Relaxed crystal structures

HgCd2O3 (Immm), relaxed in r2SCAN:
{"group": "Immm", "cell": {"a": 3.373, "b": 4.721, "c": 10.157}, "sites": [["Hg", "2a", 0, 0, 0], ["Cd", "4i", 0, 0, 0.3339], ["O", "2d", 0.5, 0, 0.5], ["O", "4j", 0.5, 0, 0.1754]]}
